Relaxed point defects in AlSb (P63mc)

Each is one defect in a periodic cell, named by the atoms that it adds and removes. Nearby atoms may have rearranged, and its site needn't be the most stable one. Unless it was free, the lattice is the bulk crystal's, which may come from another functional.

One interstitial Al atom (Al49Sb48, charge +2, atomic moments summing to 0.4 μB), relaxed in r2SCAN+rVV10:
97
Lattice="0 0 14.3129 13.0181 7.516 0 0 15.032 0" pbc="T T T"
Al 4.358 2.515 0.023
Al 2.178 6.283 0.006
Al 6.471 6.264 0.004
Al 4.341 9.992 0.006
Al 8.649 10.027 0.023
Al 6.529 13.776 0.005
Al 10.822 13.797 0.009
Al 8.659 17.506 0.004
Al 13.007 17.51 0.022
Al 12.997 7.516 1.178
Sb 0.009 2.507 2.686
Sb 4.362 2.521 2.682
Sb 2.187 6.272 2.672
Sb 6.501 6.286 2.67
Sb 10.847 6.263 2.694
Sb 0.002 10.003 2.682
Sb 4.335 10.015 2.671
Sb 8.663 10.036 2.682
Sb 2.168 13.793 2.685
Sb 6.521 13.795 2.67
Sb 10.835 13.786 2.675
Sb 8.689 17.527 2.67
Al 2.214 1.285 3.628
Al 4.342 5.017 3.599
Al 8.596 4.97 3.598
Al 2.169 8.769 3.601
Al 6.501 8.778 3.603
Al 10.805 8.797 3.623
Al -0.001 12.479 3.625
Al 4.404 12.493 3.598
Al 8.673 12.532 3.602
Al 13.015 12.61 3.599
Al 6.512 16.291 3.599
Al 10.847 16.284 3.603
Sb 2.164 1.251 6.284
Sb 4.331 5.003 6.26
Sb 8.674 5.01 6.258
Sb 2.159 8.765 6.261
Sb 6.498 8.767 6.264
Sb 10.837 8.764 6.28
Sb 4.326 12.524 6.257
Sb 8.669 12.52 6.262
Sb 13.008 12.517 6.258
Sb 6.498 16.282 6.26
Sb 10.841 16.279 6.264
Sb 13.01 20.036 6.281
Al 4.341 2.506 7.172
Al 2.169 6.261 7.155
Al 6.497 6.262 7.155
Al 10.841 6.258 7.165
Al 4.33 10.014 7.158
Al 8.664 10.021 7.174
Al 13.011 10.019 7.166
Al 2.165 13.776 7.166
Al 6.507 13.78 7.155
Al 10.837 13.776 7.157
Al 8.672 17.528 7.155
Al 13.011 17.525 7.174
Sb 0.004 2.517 9.839
Sb 4.343 2.509 9.847
Sb 2.175 6.272 9.826
Sb 6.506 6.268 9.826
Sb 10.844 6.263 9.839
Sb 4.342 10.021 9.828
Sb 2.178 13.781 9.839
Sb 6.518 13.782 9.826
Sb 10.848 13.786 9.827
Sb 8.679 17.537 9.826
Sb 0.005 10.027 9.851
Sb 8.686 10.024 9.851
Al 2.16 1.252 10.71
Al -0.001 5.029 10.711
Al 4.335 5.016 10.729
Al 8.663 5.006 10.707
Al 2.172 8.772 10.731
Al 6.507 8.769 10.726
Al 10.86 8.764 10.716
Al 4.351 12.524 10.711
Al 8.68 12.532 10.731
Al 6.509 16.282 10.728
Al 10.843 16.288 10.727
Al 13.016 20.058 10.716
Sb 2.169 1.255 13.413
Sb 4.314 5.002 13.401
Sb 8.592 4.964 13.383
Sb 2.161 8.779 13.403
Sb 6.506 8.755 13.398
Sb 10.837 8.761 13.424
Sb 4.395 12.482 13.388
Sb 8.683 12.516 13.403
Sb 13.006 12.603 13.389
Sb 6.488 16.267 13.4
Sb 10.833 16.29 13.399
Sb 13.005 20.038 13.422
Al 0 2.598 14.263
Al 2.245 13.735 14.265
Al 10.746 21.233 14.268

Al in place of one Sb atom (Al49Sb47, charge -2), relaxed in r2SCAN+rVV10:
96
Lattice="0 0 14.3129 13.0181 7.516 0 0 15.032 0" pbc="T T T"
Al 2.135 6.243 0.027
Al 6.496 6.258 0.016
Al 10.84 6.292 0.025
Al 4.331 10.016 0.012
Al 8.698 10.001 0.03
Al 2.169 13.803 0.027
Al 6.51 13.773 0.016
Al 10.873 13.762 0.025
Al 4.304 17.513 0.029
Al 8.671 17.533 0.011
Al 13.01 17.542 0.017
Al 13.007 10.014 0.167
Al 0.018 2.517 2.679
Sb 2.14 6.27 2.7
Sb 6.504 6.262 2.692
Sb 10.837 6.3 2.696
Sb 0.004 10.033 2.693
Sb 4.347 10.023 2.685
Sb 8.701 9.995 2.704
Sb 2.2 13.801 2.699
Sb 6.521 13.78 2.692
Sb 10.882 13.799 2.696
Sb 4.333 17.508 2.7
Sb 8.682 17.55 2.684
Al 2.036 1.324 3.536
Al 10.996 8.858 3.538
Al 13.009 12.38 3.536
Al 4.314 4.997 3.555
Al 8.69 5.02 3.573
Al 2.176 8.766 3.57
Al 6.515 8.778 3.574
Al 4.339 12.525 3.575
Al 8.704 12.517 3.553
Al 0 12.557 3.553
Al 6.51 16.296 3.573
Al 10.841 16.291 3.575
Sb 4.321 5 6.246
Sb 10.834 8.76 6.24
Sb 8.678 12.518 6.245
Sb 13.007 12.53 6.241
Sb 2.167 16.275 6.241
Sb 13.01 20.048 6.245
Sb 8.672 5.007 6.259
Sb 2.159 8.763 6.256
Sb 6.5 8.764 6.26
Sb 4.332 12.519 6.261
Sb 6.496 16.282 6.26
Sb 10.84 16.276 6.261
Al 13.012 10.017 7.145
Al 4.315 2.493 7.164
Al 2.147 6.251 7.161
Al 6.493 6.252 7.158
Al 10.843 6.278 7.162
Al 4.332 10.015 7.165
Al 8.688 10.009 7.16
Al 2.164 13.792 7.162
Al 6.513 13.771 7.158
Al 10.857 13.764 7.164
Al 8.672 17.532 7.165
Al 13.011 17.545 7.157
Sb 0.003 2.51 9.826
Sb 4.343 2.515 9.838
Sb 2.178 6.271 9.837
Sb 6.511 6.266 9.84
Sb 0.004 10.026 9.84
Sb 4.342 10.026 9.845
Sb 8.677 10.031 9.835
Sb 2.17 13.779 9.835
Sb 6.515 13.781 9.84
Sb 10.845 13.786 9.838
Sb 8.68 17.544 9.845
Sb 10.855 21.294 9.837
Al 2.169 1.254 10.748
Al 10.845 8.772 10.743
Al 13.016 12.533 10.745
Al 6.502 16.289 10.75
Al 10.847 16.286 10.75
Al 4.335 5.014 10.76
Al 8.681 5.018 10.752
Al 2.168 8.769 10.753
Al 6.511 8.773 10.75
Al 0 12.531 10.759
Al 4.335 12.533 10.751
Al 8.68 12.528 10.761
Sb 2.129 1.261 13.401
Sb 4.322 4.998 13.433
Sb 8.674 5.011 13.424
Sb 2.157 8.757 13.425
Sb 6.505 8.769 13.423
Sb 10.866 8.781 13.396
Sb 4.329 12.523 13.423
Sb 8.681 12.517 13.432
Sb 13.009 12.485 13.398
Sb 6.491 16.283 13.422
Sb 10.84 16.273 13.421
Sb 13.009 20.05 13.431
